Relaxed surfaces of AuAs2 (C2/c)

Miller indices refer to the conventional cell with roughly a = 7.3 Å, b = 6.6 Å, c = 6.6 Å, beta = 123.2°. A slab's termination, or an adsorbate's site, needn't be the most stable one. Unless it was free, the lattice is the bulk crystal's, which may come from another functional.

A (100) slab with OH added as an adsorbate (As12Au6HO), relaxed in RPBE with the first 10 atoms held:
20
Lattice="0 6.5767 0 -6.6627 0 0 0 0 21.4562" pbc="T T F"
As -2.159 0.793 5.659
As -5.491 5.783 5.659
Au -6.382 1.565 6.323
Au -3.05 5.011 6.323
As -3.841 2.436 6.601
As -0.51 4.141 6.601
As -3.506 2.498 9.085
As -0.175 4.079 9.085
Au -1.035 1.644 9.478
Au -4.366 4.933 9.478
As -5.223 0.798 9.883
As -1.898 5.791 9.852
As -1.473 5.795 12.305
As -4.88 0.857 12.376
Au -2.279 1.685 12.647
Au -5.716 4.878 12.662
As -3.255 4.052 12.996
As -6.526 2.486 13.346
O -3.169 4.243 14.82
H -2.39 3.761 15.152

A (100) slab with CH3 added as an adsorbate (As12Au6CH3), relaxed in RPBE with the first 10 atoms held:
22
Lattice="0 6.5767 0 -6.6627 0 0 0 0 21.4562" pbc="T T F"
As -2.159 0.793 5.659
As -5.491 5.783 5.659
Au -6.382 1.565 6.323
Au -3.05 5.011 6.323
As -3.841 2.436 6.601
As -0.51 4.141 6.601
As -3.506 2.498 9.085
As -0.175 4.079 9.085
Au -1.035 1.644 9.478
Au -4.366 4.933 9.478
As -5.227 0.786 9.854
As -1.888 5.779 9.892
As -4.803 0.791 12.315
As -1.538 5.723 12.386
Au -2.367 1.703 12.678
Au -5.602 4.895 12.688
As -6.554 2.509 13.05
As -3.175 4.101 13.363
C -6.358 2.268 15.035
H -6.607 1.234 15.299
H -5.33 2.501 15.336
H -0.394 2.955 15.528
